Relaxed point defects in Cu2ZnGeTe4 (I-4)

Each is one defect in a periodic cell, named by the atoms that it adds and removes. Nearby atoms may have rearranged, and its site needn't be the most stable one. Unless it was free, the lattice is the bulk crystal's, which may come from another functional.

One interstitial O atom (Cu12Ge6OTe24Zn6, charge -2), loosely relaxed in r2SCAN:
49
Lattice="3.011 -9.0331 -5.9976 3.011 9.0331 -5.9976 9.0331 -3.011 5.9976" pbc="T T T"
Cu 5.636 -3.169 -9.091
Ge 9.017 -0.022 -8.941
Te 7.436 -1.699 -7.614
Te 4.549 1.577 -7.505
Te 4.538 -4.452 -7.143
Cu 9.057 -3.03 -6.113
Zn 6.023 -0.085 -6.06
Cu 3.058 2.963 -6.013
Cu 8.994 3.03 -5.957
Zn 5.971 6.013 -5.963
Zn 6.142 -6.037 -5.875
Cu 2.963 -2.925 -5.876
Te 10.391 -1.456 -4.57
Te 4.504 -7.52 -4.49
Te 7.661 -4.456 -4.455
Te 13.59 -4.234 -4.537
Te 7.551 1.475 -4.532
Te 4.451 4.475 -4.486
Te 4.43 -1.446 -4.433
Cu 3.025 -5.995 -3.025
Ge 6.016 -2.997 -2.991
Ge 11.987 -2.904 -3.025
Cu 8.996 0.01 -3.006
Ge 6.067 3.043 -2.987
Ge 12.001 3.004 -2.979
Cu 8.993 -6.003 -2.915
Cu 2.922 0.023 -2.945
Cu 9.035 6.059 -2.904
Te 10.636 -10.433 -1.631
Te 4.5 -4.556 -1.472
Te 10.56 -4.556 -1.478
Te 7.506 -1.437 -1.464
Te 10.552 1.393 -1.504
Te 4.493 1.474 -1.511
Te 7.492 -7.439 -1.426
Te 1.434 -1.436 -1.434
Te 7.626 4.479 -1.423
Cu 12.019 -11.851 -0.075
Zn 9.064 -9.095 -0.082
Zn 9.011 -3.028 0.017
Cu 5.905 -0.055 -0.044
Zn 9.245 2.769 0.382
Te 10.606 -1.527 1.447
Te 10.543 -7.513 1.497
Te 7.426 -4.506 1.521
Te 4.542 -1.533 1.515
Te 7.212 1.497 1.462
O 10.295 1.802 1.821
Ge 9.352 0.492 2.705

One interstitial O atom (Cu12Ge6OTe24Zn6), loosely relaxed in r2SCAN:
49
Lattice="3.011 -9.0331 -5.9976 3.011 9.0331 -5.9976 9.0331 -3.011 5.9976" pbc="T T T"
Cu 6.031 -2.998 -9.029
Te 4.674 1.546 -7.642
Te 4.516 -4.395 -7.477
Te 7.558 -1.57 -7.518
Cu 3.191 2.908 -6.156
Zn 6.033 -5.99 -6.036
Cu 3.044 -2.959 -5.969
Cu 9.078 -3.001 -6.038
Zn 6.065 0.005 -6.021
Zn 12.015 0.006 -5.981
Zn 5.996 6.019 -6
Te 4.497 -7.524 -4.57
Te 13.615 -4.51 -4.567
Te 7.532 -4.407 -4.545
Te 10.456 -1.499 -4.495
Te 4.453 -1.437 -4.497
Te 7.614 1.524 -4.513
Te 4.43 4.481 -4.544
Cu 3.103 -5.946 -3.107
Ge 6.035 -9.013 -3.022
Cu 8.869 -5.9 -2.988
Ge 12.073 -3.01 -3.046
Ge 6.028 -2.925 -2.979
Cu 3.02 0.015 -2.956
Cu 9.025 0.009 -2.955
Ge 6.03 3.023 -3.03
Ge 12.033 3.003 -2.982
Te 10.593 -4.635 -1.574
Te 10.538 -10.565 -1.481
Te 7.494 -7.437 -1.469
Te 4.537 -4.536 -1.505
Te 1.495 -1.433 -1.488
Te 4.531 1.481 -1.495
Te 7.546 4.585 -1.528
Te 7.544 -1.42 -1.41
Te 10.572 1.401 -1.438
Zn 9.113 -3.102 -0.08
Cu 6.023 -5.971 0.017
Cu 0.012 0.013 -0.015
Cu 5.99 0.029 0.007
Zn 9.007 2.99 -0.01
Te 10.877 -1.718 1.227
Te 10.591 -7.48 1.459
Te 7.498 -4.497 1.487
Te 4.57 -1.494 1.468
Te 7.249 1.692 1.464
O 9.475 -0.356 1.617
Cu 6.037 -2.977 2.979
Ge 8.743 0.322 3.107

One interstitial O atom (Cu12Ge6OTe24Zn6, charge -1, atomic moments summing to 0.8 μB), loosely relaxed in r2SCAN:
49
Lattice="3.011 -9.0331 -5.9976 3.011 9.0331 -5.9976 9.0331 -3.011 5.9976" pbc="T T T"
Cu 5.638 -3.149 -9.108
Ge 9.003 -0.039 -8.98
Te 7.43 -1.699 -7.579
Te 4.539 1.569 -7.512
Te 4.533 -4.455 -7.154
Cu 9.063 -3.038 -6.089
Zn 6.005 -0.068 -6.041
Cu 3.061 2.967 -6.018
Cu 8.993 3.032 -5.965
Zn 5.975 6.019 -5.97
Zn 6.13 -6.038 -5.865
Cu 2.964 -2.923 -5.878
Te 13.604 -4.226 -4.57
Te 10.423 -1.461 -4.561
Te 4.49 -7.519 -4.483
Te 7.562 1.482 -4.532
Te 4.474 4.463 -4.491
Te 7.639 -4.445 -4.446
Te 4.424 -1.446 -4.432
Cu 3.021 -5.992 -3.014
Ge 6.004 -2.985 -2.984
Ge 11.988 -2.929 -3.01
Cu 9 0.005 -3.006
Ge 6.069 3.023 -2.971
Ge 12.004 3.012 -2.989
Cu 8.979 -6.016 -2.914
Cu 2.929 0.029 -2.947
Cu 9.04 6.045 -2.906
Te 10.624 -10.435 -1.629
Te 4.504 -4.551 -1.473
Te 10.545 -4.565 -1.468
Te 7.502 -1.439 -1.466
Te 10.562 1.397 -1.514
Te 4.489 1.473 -1.494
Te 7.456 -7.472 -1.434
Te 1.44 -1.436 -1.449
Te 7.628 4.48 -1.42
Cu 12.035 -11.849 -0.095
Zn 9.077 -9.083 -0.073
Zn 9.01 -3.015 0.025
Cu 5.908 -0.057 -0.038
Zn 9.235 2.77 0.364
Te 10.555 -7.511 1.499
Te 7.428 -4.509 1.512
Te 4.552 -1.545 1.514
Te 10.611 -1.506 1.452
Te 7.216 1.488 1.478
O 10.297 1.831 1.819
Ge 9.362 0.503 2.701
